Relaxed point defects in Ca5Ga6O14 (Cmc21)

Each is one defect in a periodic cell, named by the atoms that it adds and removes. Nearby atoms may have rearranged, and its site needn't be the most stable one. Unless it was free, the lattice is the bulk crystal's, which may come from another functional.

One interstitial Ca atom (Ca21Ga24O56, charge +2), loosely relaxed in r2SCAN:
101
Lattice="0 -11.2692 0 11.4901 0 0 5.745 -5.6346 10.4729" pbc="T T T"
Ca 1.643 -7.675 0.436
Ca 9.843 -7.67 0.435
Ca 4.12 -2.031 0.503
Ca 7.362 -2.026 0.502
O 5.74 -11.379 1.107
O 11.482 -5.748 1.112
O 11.486 -9 1.292
O 5.744 -3.39 1.399
O 2.682 -11.516 1.616
O 8.796 -11.517 1.611
O 3.033 -5.923 1.614
O 8.434 -5.915 1.603
O 3.255 -8.74 1.696
O 8.231 -8.737 1.696
O 5.74 -6.917 1.692
O 2.439 -3.074 1.673
O 9.042 -3.071 1.67
O 11.485 -1.177 1.794
Ga 4.113 -7.258 2.422
Ga 7.369 -7.256 2.42
Ga 9.835 -1.577 2.45
Ga 1.645 -1.578 2.451
Ga 2.777 -10.123 2.84
Ga 8.698 -10.127 2.837
Ga 2.957 -4.471 2.759
Ga 8.523 -4.469 2.754
Ga 5.735 -11.225 2.905
Ga 11.484 -5.578 2.908
Ga 11.481 -8.966 3.072
Ga 5.743 -3.374 3.218
O 5.74 -12.889 3.813
O 4.283 -10.491 3.832
O 7.19 -10.488 3.83
O 11.473 -7.238 3.829
O 10.045 -4.777 3.789
O 12.924 -4.781 3.791
O 10.073 -9.736 4.03
O 12.896 -9.719 4.034
O 4.271 -4.204 4
O 7.212 -4.206 4.001
O 4.014 -7.326 4.244
O 7.476 -7.323 4.241
O 9.628 -12.862 4.267
O 13.336 -12.863 4.27
Ca 9.362 -6.508 5.069
Ca 13.618 -6.51 5.066
Ca 3.959 -12.362 5.19
Ca 7.516 -12.357 5.194
Ca 11.481 -11.661 5.179
Ca 5.745 -5.941 5.219
Ca 9.774 -3.435 5.628
Ca 13.191 -3.439 5.63
Ca 4.109 -9.194 5.701
Ca 7.383 -9.19 5.699
Ca 11.492 -8.28 5.89
O 5.742 -11.096 6.333
O 11.492 -5.998 6.37
O 11.483 -13.565 6.561
O 5.746 -7.885 6.58
O 8.766 -10.966 6.84
O 14.212 -10.97 6.838
O 9.235 -8.144 6.848
O 13.746 -8.146 6.848
O 8.462 -5.321 6.818
O 14.52 -5.325 6.816
O 8.137 -13.773 6.897
O 14.832 -13.776 6.895
O 5.743 -4.445 7.046
O 11.49 -10.102 7.159
Ga 7.386 -15.291 7.704
Ga 15.589 -15.291 7.703
Ga 9.761 -9.73 7.806
Ga 13.219 -9.732 7.803
Ga 8.65 -12.409 8.037
Ga 14.33 -12.41 8.036
Ga 8.606 -6.757 8.01
Ga 14.374 -6.759 8.01
Ga 5.746 -11.239 8.137
Ga 11.489 -5.692 8.16
Ga 11.488 -13.523 8.393
Ga 5.747 -7.865 8.396
O 11.488 -15.277 8.981
O 7.187 -11.985 9.057
O 15.792 -11.981 9.056
O 5.747 -9.596 9.053
O 15.763 -7.053 9.147
O 7.218 -7.048 9.147
O 10.035 -6.387 9.092
O 12.946 -6.382 9.091
O 10.051 -12.66 9.167
O 12.928 -12.663 9.167
O 7.605 -15.194 9.502
O 15.372 -15.193 9.502
O 9.622 -9.569 9.58
O 13.356 -9.568 9.577
Ca 5.743 -16.576 10.408
Ca 9.663 -15.752 10.43
Ca 13.312 -15.748 10.429
Ca 7.529 -10.114 10.447
Ca 15.45 -10.106 10.444
Ca 11.5 -10.953 10.47

One interstitial Ca atom (Ca21Ga24O56), loosely relaxed in r2SCAN:
101
Lattice="0 -11.2692 0 11.4901 0 0 5.745 -5.6346 10.4729" pbc="T T T"
Ca 5.741 -5.287 0.015
Ca 1.657 -7.786 0.503
Ca 9.83 -7.788 0.505
Ca 4.119 -2.057 0.505
Ca 7.356 -2.061 0.504
O 5.743 -11.412 1.145
O 11.489 -4.678 1.254
O 11.486 -9.168 1.395
O 5.739 -3.365 1.401
O 2.809 -11.481 1.559
O 8.68 -11.48 1.565
O 3.033 -5.879 1.59
O 8.456 -5.88 1.588
O 3.376 -8.705 1.691
O 8.107 -8.708 1.688
O 2.43 -3.007 1.801
O 9.048 -3.013 1.794
O 5.744 -6.717 1.905
O 11.485 -1.248 1.891
Ga 1.755 -12.621 2.52
Ga 4.081 -7.163 2.503
Ga 7.407 -7.165 2.499
Ga 9.723 -1.369 2.511
Ga 11.493 -6.153 2.555
Ga 2.895 -10.068 2.815
Ga 8.589 -10.068 2.819
Ga 2.888 -4.506 2.842
Ga 8.604 -4.511 2.844
Ga 5.74 -11.31 2.95
Ca 11.495 -3.376 2.98
Ga 11.489 -9.168 3.236
Ga 5.745 -3.43 3.216
O 12.905 -10.244 3.838
O 5.741 -12.955 3.87
O 4.306 -10.555 3.88
O 7.173 -10.553 3.879
O 10.049 -10.188 3.874
O 10.086 -4.951 3.855
O 12.897 -4.952 3.855
O 4.297 -4.274 3.998
O 7.198 -4.264 4.001
O 9.738 -13.11 4.285
O 13.23 -13.118 4.288
O 11.513 -7.708 4.319
O 3.865 -7.386 4.299
O 7.638 -7.378 4.295
Ca 3.9 -12.438 5.235
Ca 7.577 -12.437 5.237
Ca 9.723 -6.778 5.222
Ca 13.285 -6.767 5.229
Ca 5.757 -5.952 5.212
Ca 11.478 -11.636 5.281
Ca 7.389 -9.215 5.745
Ca 4.126 -9.221 5.754
Ca 9.817 -3.672 5.836
Ca 13.149 -3.67 5.84
O 5.743 -11.253 6.369
O 11.488 -5.437 6.409
O 11.48 -13.567 6.636
O 5.758 -7.858 6.582
O 8.772 -10.979 6.889
O 14.214 -10.978 6.889
O 8.432 -5.346 6.887
O 14.539 -5.343 6.892
O 8.181 -13.78 6.993
O 14.79 -13.782 6.992
O 9.04 -8.163 6.958
O 13.957 -8.166 6.961
O 5.743 -4.406 7.049
O 11.493 -10.12 7.093
Ga 7.381 -15.294 7.747
Ga 15.594 -15.294 7.747
Ga 9.852 -9.655 7.738
Ga 13.135 -9.655 7.737
Ga 8.657 -12.37 8.121
Ga 14.315 -12.371 8.119
Ga 8.557 -6.764 8.078
Ga 14.429 -6.764 8.083
Ga 5.741 -11.322 8.177
Ga 11.491 -5.637 8.197
Ga 5.751 -7.87 8.399
Ga 11.482 -13.502 8.453
O 5.737 -9.624 8.929
O 11.492 -15.245 9.093
O 10.043 -6.379 9.097
O 12.939 -6.383 9.097
O 7.174 -12.012 9.166
O 15.8 -12.018 9.165
O 15.8 -7.075 9.247
O 10.036 -12.691 9.266
O 12.929 -12.682 9.257
O 7.198 -7.093 9.253
O 9.676 -9.548 9.545
O 13.301 -9.546 9.545
O 7.583 -15.258 9.551
O 15.395 -15.256 9.551
Ca 9.69 -15.754 10.435
Ca 13.291 -15.758 10.436
Ca 7.54 -9.99 10.418
Ca 15.432 -9.999 10.42
Ca 5.745 -16.63 10.47

One interstitial Ca atom (Ca21Ga24O56, charge +1, atomic moments summing to 0.6 μB), loosely relaxed in r2SCAN:
101
Lattice="0 -11.2692 0 11.4901 0 0 5.745 -5.6346 10.4729" pbc="T T T"
Ca 5.743 -5.294 0.021
Ca 1.697 -7.76 0.465
Ca 9.79 -7.763 0.465
Ca 4.108 -2.068 0.508
Ca 7.371 -2.072 0.506
O 5.743 -11.425 1.145
O 11.492 -4.964 1.272
O 11.487 -9.044 1.365
O 5.741 -3.369 1.404
O 2.811 -11.476 1.574
O 8.677 -11.474 1.579
O 3.011 -5.897 1.607
O 8.478 -5.897 1.606
O 3.389 -8.702 1.686
O 8.092 -8.704 1.681
O 2.354 -3.035 1.788
O 9.13 -3.038 1.785
O 5.743 -6.678 1.936
O 11.485 -1.215 1.878
Ga 1.753 -12.612 2.517
Ga 4.087 -7.168 2.513
Ga 7.4 -7.17 2.509
Ga 9.727 -1.355 2.51
Ga 2.905 -10.052 2.821
Ga 8.576 -10.051 2.823
Ga 11.494 -6.093 2.807
Ga 2.889 -4.51 2.839
Ga 8.605 -4.514 2.84
Ga 5.74 -11.313 2.95
Ca 11.495 -3.369 2.863
Ga 11.486 -9.16 3.192
Ga 5.746 -3.432 3.219
O 10.113 -4.969 3.843
O 12.872 -4.967 3.844
O 5.742 -12.958 3.873
O 4.305 -10.557 3.884
O 7.174 -10.556 3.883
O 12.906 -10.156 3.851
O 10.049 -10.109 3.879
O 4.281 -4.259 3.999
O 7.214 -4.253 4
O 11.505 -7.55 4.121
O 9.757 -13.106 4.274
O 13.213 -13.111 4.277
O 3.859 -7.386 4.309
O 7.638 -7.38 4.306
Ca 3.904 -12.441 5.231
Ca 7.576 -12.44 5.233
Ca 5.754 -5.965 5.232
Ca 11.479 -11.625 5.294
Ca 9.673 -6.78 5.264
Ca 13.323 -6.771 5.268
Ca 4.133 -9.234 5.767
Ca 7.373 -9.232 5.76
Ca 9.835 -3.663 5.832
Ca 13.135 -3.66 5.836
O 5.744 -11.211 6.367
O 11.489 -5.479 6.397
O 5.753 -7.867 6.614
O 11.482 -13.557 6.651
O 8.802 -10.989 6.871
O 14.185 -10.986 6.872
O 8.437 -5.352 6.883
O 14.535 -5.349 6.886
O 8.192 -13.789 6.976
O 14.783 -13.789 6.976
O 9.021 -8.167 6.972
O 13.968 -8.168 6.973
O 11.492 -10.048 7.058
O 5.743 -4.411 7.055
Ga 7.387 -15.293 7.74
Ga 15.59 -15.293 7.739
Ga 9.849 -9.652 7.743
Ga 13.136 -9.653 7.743
Ga 8.68 -12.381 8.098
Ga 14.298 -12.38 8.097
Ga 8.543 -6.762 8.093
Ga 14.439 -6.762 8.095
Ga 5.744 -11.309 8.173
Ga 11.49 -5.668 8.191
Ga 5.748 -7.876 8.432
Ga 11.487 -13.519 8.473
O 5.739 -9.628 8.991
O 11.492 -15.27 9.078
O 7.186 -12.014 9.13
O 15.792 -12.018 9.131
O 10.041 -6.399 9.1
O 12.938 -6.403 9.099
O 10.032 -12.709 9.277
O 12.939 -12.698 9.27
O 7.189 -7.075 9.274
O 15.802 -7.061 9.267
O 7.589 -15.254 9.547
O 15.388 -15.253 9.546
O 9.674 -9.571 9.552
O 13.306 -9.569 9.552
Ca 9.696 -15.765 10.433
Ca 13.283 -15.77 10.433
Ca 15.411 -10.057 10.414
Ca 7.565 -10.05 10.412
Ca 5.744 -16.593 10.452
